Relaxed structures from a DFT study of the aqueous cleavage of the B-O bond of [B(OH)2(OOH)-OH]⁻ by H2O2 (keeping its O-O bond); 3 further explicit waters

They can include metastable forms and fragments. Learned potentials proposed many of the starting structures.

The reactants' complex (1 B, 12 H and 10 O atoms, charge -1, singlet), relaxed in B3LYP-D4 in a continuum of water:
23
pbc="F F F"
O 0.662 2.155 0.341
O -0.184 1.118 0.894
B -1.485 0.97 0.117
O -1.262 0.787 -1.315
O -2.325 2.144 0.323
O -2.037 -0.289 0.631
O 1.814 -1.372 1.531
O 1.108 -0.549 2.485
O -0.267 -2.353 0.193
O 2.452 0.34 -0.62
O 0.536 -1.006 -2.125
H 1.37 1.6 -0.085
H -1.062 1.634 -1.737
H -2.326 2.412 1.252
H -2.322 -0.202 1.551
H 1.062 -1.846 1.057
H 0.633 0.112 1.899
H 0.033 -2.094 -0.705
H -0.942 -1.659 0.408
H 1.9 -0.121 -1.291
H 2.373 -0.246 0.166
H 0.439 -1.2 -3.069
H -0.169 -0.334 -1.902

The products' complex (1 B, 12 H and 10 O atoms, charge -1, singlet), relaxed in B3LYP-D4 in a continuum of water:
23
pbc="F F F"
O 0.948 -1.885 -2.409
O 1.106 -0.473 -2.106
B 1.01 -0.254 -0.635
O 1.23 1.175 -0.443
O 1.999 -0.989 0.134
O -1.792 -1.954 -2.606
O -0.308 -0.723 -0.108
O -1.383 0 -0.765
O 1.758 -0.438 2.854
O 0.358 1.907 2.019
O -2.25 1.421 1.351
H -0.032 -1.966 -2.541
H 0.644 1.691 -1.016
H 1.972 -1.93 -0.089
H -1.868 -1.209 -1.964
H 1.275 0.408 2.768
H -1.789 0.501 -0.003
H -2.133 -1.602 -3.442
H 1.877 -0.711 1.914
H 0.654 2.805 2.234
H 0.728 1.707 1.117
H -1.351 1.652 1.696
H -2.65 0.866 2.037

An intermediate (1 B, 12 H and 10 O atoms, charge -1, singlet), relaxed in B3LYP-D4 in a continuum of water:
23
pbc="F F F"
O 1.177 0.381 -0.191
O 0.882 1.773 0.102
B -0.422 2.171 -0.112
O -1.418 1.439 -0.68
O -0.743 3.446 0.3
O -0.817 -2.858 -0.491
O 0.54 -0.611 -2.461
O -0.865 -0.771 -2.159
O -0.033 -1.177 1.489
O 3.735 0.083 0.476
O -2.555 -0.005 1.636
H -1.704 -3.195 -0.292
H -1.165 0.594 -1.128
H -0.014 3.901 0.745
H -0.542 -2.351 0.317
H 0.867 -0.134 -1.616
H -0.884 -1.594 -1.586
H 0.472 -0.533 0.885
H 0.57 -1.411 2.21
H 4.254 0.517 -0.216
H 2.781 0.221 0.204
H -1.685 -0.46 1.706
H -2.429 0.572 0.862

An intermediate (1 B, 12 H and 10 O atoms, charge -1, singlet), relaxed in B3LYP-D4 in a continuum of water:
23
pbc="F F F"
O -0.442 -2.463 0.263
O -0.323 -1.538 1.373
B 0.831 -1.76 2.119
O 1.113 -0.898 3.13
O 1.661 -2.816 1.87
O 0.425 -0.998 -1.532
O 1.173 1.074 -0.214
O -0.104 1.563 0.246
O -0.274 1.407 2.986
O -1.057 2.725 -1.96
O -1.045 0.339 -3.23
H -0.068 -1.856 -0.552
H -0.446 2.092 -0.531
H 1.313 -3.336 1.123
H 1.186 -1.419 -1.958
H 0.91 0.224 -0.737
H 0.548 -0.079 3.133
H -1.21 1.314 3.221
H -0.27 1.541 2.009
H -0.427 3.304 -2.415
H -1.079 1.885 -2.496
H -1.92 -0.076 -3.256
H -0.495 -0.227 -2.593

A reactant or product on its own (1 B, 4 H and 5 O atoms, charge -1, singlet), relaxed in B3LYP-D4 in a continuum of water:
10
pbc="F F F"
O -1.909 -0.327 0.391
O -0.998 0.63 -0.215
B 0.422 0.073 -0.206
O 0.887 -0.087 1.175
O 1.199 1.091 -0.902
O 0.492 -1.21 -0.901
H -1.724 -0.232 1.343
H 0.824 0.751 1.655
H 0.935 1.152 -1.831
H -0.129 -1.84 -0.508

A reactant or product on its own (1 B, 4 H and 6 O atoms, charge -1, singlet), relaxed in B3LYP-D4 in a continuum of water:
11
pbc="F F F"
O 1.754 0.513 0.616
O 0.852 -0.616 0.45
B -0.555 -0.118 0.247
O -1.037 0.714 1.324
O -1.365 -1.309 0.142
O -0.598 0.747 -0.982
O -0.174 -0.018 -2.141
H 1.963 0.471 1.565
H -0.408 1.423 1.521
H -1.226 -1.737 -0.714
H 0.793 -0.069 -2.028
